Relaxed structures: Fm-3m LaS(100) on P63/mmc Zr(0001)

5 cells of LaS(100) on 9 of Zr(0001), with [001] along [1-100]; the film is strained by −0.7% and −4.4% in the plane and +0.9% along its normal. The learned potential PET-MAD placed the film on the substrate, for up to three pairs of terminations. DFT then relaxed up to 6 Å on each side of the interface, with the rest of the substrate held and the rest of the film rigid, and the same atoms of each slab alone.

The interface (20 La, 20 S and 45 Zr atoms), relaxed in r2SCAN+rVV10:
85
Lattice="0 5.6055 0 -14.5634 -2.8027 0 0 0 35.84" pbc="T T F"
Zr -12.957 -1.869 6.885
Zr -9.72 -1.869 6.885
Zr -11.339 0.934 6.885
Zr -8.102 0.934 6.885
Zr -4.866 0.934 6.885
Zr -1.63 0.934 6.885
Zr -6.484 3.737 6.885
Zr -3.248 3.737 6.885
Zr -0.012 3.737 6.885
Zr -11.326 -0.936 9.312
Zr -8.09 -0.936 9.312
Zr -12.944 1.866 9.312
Zr -9.708 1.866 9.312
Zr -6.472 1.866 9.312
Zr -3.236 1.866 9.312
Zr 0.001 1.866 9.312
Zr -4.854 4.669 9.312
Zr -1.617 4.669 9.312
Zr -12.945 -1.869 11.92
Zr -9.709 -1.868 11.92
Zr -11.327 0.934 11.92
Zr -8.091 0.934 11.92
Zr -4.854 0.934 11.92
Zr -1.618 0.934 11.92
Zr -6.473 3.737 11.92
Zr -3.236 3.737 11.92
Zr 0 3.737 11.92
Zr -12.856 1.749 14.449
Zr -0.077 1.751 14.447
Zr -11.207 -0.871 14.524
Zr -8.198 -0.904 14.478
Zr -4.738 -0.906 14.479
Zr -6.466 1.697 14.453
Zr -1.727 4.736 14.523
Zr -9.723 1.953 14.645
Zr -3.21 1.953 14.649
Zr -6.469 3.752 16.578
Zr -12.884 -1.844 16.679
Zr -0.055 3.759 16.678
Zr -8.027 0.951 17.069
Zr -4.913 0.955 17.068
Zr -11.423 0.981 17.274
Zr -1.51 0.978 17.275
Zr -9.657 -1.76 17.351
Zr -3.279 3.853 17.35
S -6.468 1.007 19.637
La -6.469 3.809 19.623
La -12.374 -1.796 19.764
La -0.565 3.81 19.766
S -9.425 -1.803 20
S -12.198 1.009 19.953
La -9.347 1.002 19.982
La -3.59 1.003 19.982
S -0.74 1.009 19.954
S -3.514 3.804 20.001
S -6.471 3.794 22.731
S -12.302 -1.808 22.801
La -6.471 0.992 22.805
S -0.64 3.799 22.802
La -12.284 0.995 22.865
S -9.38 0.993 22.888
S -3.563 0.992 22.888
La -0.658 0.997 22.866
La -9.381 3.798 22.883
La -3.561 3.795 22.883
La -12.297 -1.81 25.809
S -12.3 0.994 25.803
La -9.384 0.993 25.809
S -6.474 0.994 25.803
La -3.559 0.993 25.809
S -0.649 0.994 25.803
S -9.387 3.796 25.803
La -6.472 3.796 25.809
S -3.562 3.796 25.803
La -0.646 3.796 25.809
La -12.3 0.995 28.634
La -6.475 0.995 28.634
La -0.65 0.995 28.634
La -9.388 3.798 28.634
La -3.562 3.798 28.634
S -12.3 -1.807 28.902
S -9.387 0.995 28.902
S -3.562 0.995 28.902
S -6.475 3.798 28.902
S -0.649 3.798 28.902

The strained slab of Fm-3m LaS(100) alone (20 La and 20 S atoms), relaxed in r2SCAN+rVV10:
40
Lattice="0 5.6055 0 -14.5634 -2.8027 0 0 0 22.4" pbc="T T F"
S -12.295 0.974 6.636
S -6.47 0.974 6.636
S -0.644 0.974 6.636
S -9.382 3.777 6.636
S -3.557 3.777 6.636
La -12.295 -1.829 6.908
La -9.382 0.974 6.908
La -3.557 0.974 6.908
La -6.47 3.777 6.908
La -0.644 3.777 6.908
La -12.294 0.972 9.687
La -6.469 0.972 9.687
La -0.644 0.972 9.687
La -9.382 3.775 9.687
La -3.557 3.775 9.687
S -12.294 -1.83 9.753
S -9.381 0.972 9.752
S -3.556 0.972 9.753
S -6.469 3.775 9.753
S -0.643 3.775 9.753
La -12.292 -1.833 12.669
S -12.295 0.971 12.663
La -9.379 0.97 12.669
S -6.469 0.971 12.663
La -3.554 0.97 12.669
S -0.644 0.971 12.663
S -9.382 3.773 12.663
La -6.466 3.772 12.669
S -3.557 3.773 12.663
La -0.641 3.772 12.669
La -12.295 0.972 15.495
La -6.47 0.972 15.495
La -0.644 0.972 15.495
La -9.383 3.774 15.495
La -3.557 3.775 15.495
S -12.295 -1.83 15.762
S -9.382 0.972 15.762
S -3.557 0.972 15.762
S -6.469 3.775 15.762
S -0.644 3.775 15.762
